Relaxed structures: SnO on Mo0.5W0.5Te2

In the stack, the two sheets are strained by up to about 3% to share a cell.

The stack (Mo10O30Sn30Te40W10), relaxed in r2SCAN+rVV10:
120
Lattice="12.0811 0 0 6.0406 17.7721 0 0 0 23.9166" pbc="T T F"
Te 2.013 -0.002 6.992
Te 8.055 0.001 6.995
Te 5.038 1.776 6.989
Te 11.079 1.778 6.994
Te 2.013 3.555 6.994
Te 8.055 3.554 6.994
Te 5.038 5.331 6.988
Te 11.08 5.332 6.993
Te 8.055 7.108 6.991
Te 14.095 7.109 6.997
Te 5.038 8.887 6.992
Te 11.081 8.886 6.99
Te 8.054 10.665 6.992
Te 14.095 10.663 6.996
Te 5.038 12.439 6.993
Te 11.08 12.441 6.99
Te 8.054 14.217 6.993
Te 14.096 14.218 6.994
Te 11.08 15.995 6.991
Te 17.12 15.994 6.991
Mo 6.032 -0.001 8.798
Mo 12.07 -0.001 8.798
W 3.016 1.775 8.793
W 9.059 1.779 8.802
Mo 6.031 3.553 8.792
Mo 12.073 3.556 8.803
W 3.019 5.332 8.798
W 9.059 5.332 8.798
Mo 6.031 7.11 8.791
Mo 12.072 7.109 8.803
W 3.019 8.886 8.803
W 9.059 8.888 8.791
Mo 6.032 10.662 8.799
Mo 12.072 10.664 8.797
W 9.06 12.442 8.796
W 15.098 12.439 8.801
Mo 6.03 14.215 8.798
Mo 12.073 14.22 8.796
W 9.059 15.992 8.796
W 15.1 15.996 8.799
Te 8.056 0.003 10.608
Te 5.033 1.776 10.596
Te 11.082 1.779 10.613
Te 2.02 3.551 10.603
Te 8.048 3.557 10.603
Te 5.045 5.33 10.593
Te 11.077 5.334 10.615
Te 8.053 7.114 10.589
Te 14.096 7.108 10.613
Te 5.043 8.884 10.61
Te 11.075 8.89 10.603
Te 8.06 10.665 10.599
Te 14.093 10.663 10.608
Te 5.037 12.436 10.61
Te 11.082 12.447 10.601
Te 8.051 14.215 10.604
Te 14.096 14.221 10.603
Te 11.078 15.996 10.608
Te 17.122 15.99 10.606
Te 8.054 17.765 10.595
Sn 2.122 0.769 14.566
Sn 5.753 1.95 14.567
Sn 9.375 3.129 14.56
Sn 12.991 4.319 14.56
Sn 4.534 5.503 14.569
Sn 8.164 6.681 14.57
Sn 11.79 7.865 14.559
Sn 3.326 9.055 14.557
Sn 6.947 10.24 14.561
Sn 10.577 11.421 14.564
Sn 14.205 12.609 14.559
Sn 5.749 13.799 14.558
Sn 9.374 14.982 14.559
Sn 12.997 16.164 14.559
Sn 16.618 17.354 14.56
O 0.31 0.17 15.721
O 6.351 0.169 15.745
O 3.937 1.355 15.725
O 9.976 1.354 15.749
O 1.518 2.542 15.749
O 7.561 2.54 15.725
O 5.142 3.725 15.749
O 11.182 3.724 15.725
O 2.723 4.908 15.724
O 8.767 4.906 15.748
O 6.349 6.094 15.725
O 12.391 6.094 15.749
O 3.934 7.281 15.746
O 9.976 7.279 15.723
O 7.559 8.464 15.745
O 13.599 8.464 15.723
O 5.141 9.648 15.722
O 11.184 9.646 15.744
O 8.765 10.833 15.722
O 14.807 10.834 15.745
O 6.35 12.019 15.744
O 12.39 12.018 15.72
O 9.975 13.203 15.742
O 16.017 13.204 15.719
O 7.561 14.388 15.721
O 13.599 14.387 15.744
O 11.183 15.573 15.721
O 17.223 15.574 15.744
O 8.766 16.757 15.744
O 14.807 16.756 15.721
Sn 8.163 0.762 16.909
Sn 11.788 1.948 16.909
Sn 3.329 3.133 16.91
Sn 6.957 4.316 16.91
Sn 10.58 5.501 16.908
Sn 14.202 6.687 16.909
Sn 5.745 7.872 16.908
Sn 9.37 9.056 16.907
Sn 12.994 10.241 16.907
Sn 4.538 11.426 16.907
Sn 8.162 12.611 16.907
Sn 11.788 13.795 16.906
Sn 15.413 14.98 16.907
Sn 6.956 16.165 16.907
Sn 10.579 17.35 16.907
